Relaxed crystal structures

K2C2O4 (P21/c), relaxed in r2SCAN+rVV10:
{"group": "P2_1/a", "cell": {"a": 6.075, "b": 10.812, "c": 3.36, "beta": 91.46}, "sites": [["K", "4e", 0.0967, 0.1499, 0.0061], ["C", "4e", 0.0698, 0.4385, 0.4979], ["O", "4e", 0.0355, 0.6615, 0.4847], ["O", "4e", 0.2253, 0.95, 0.5228]]}
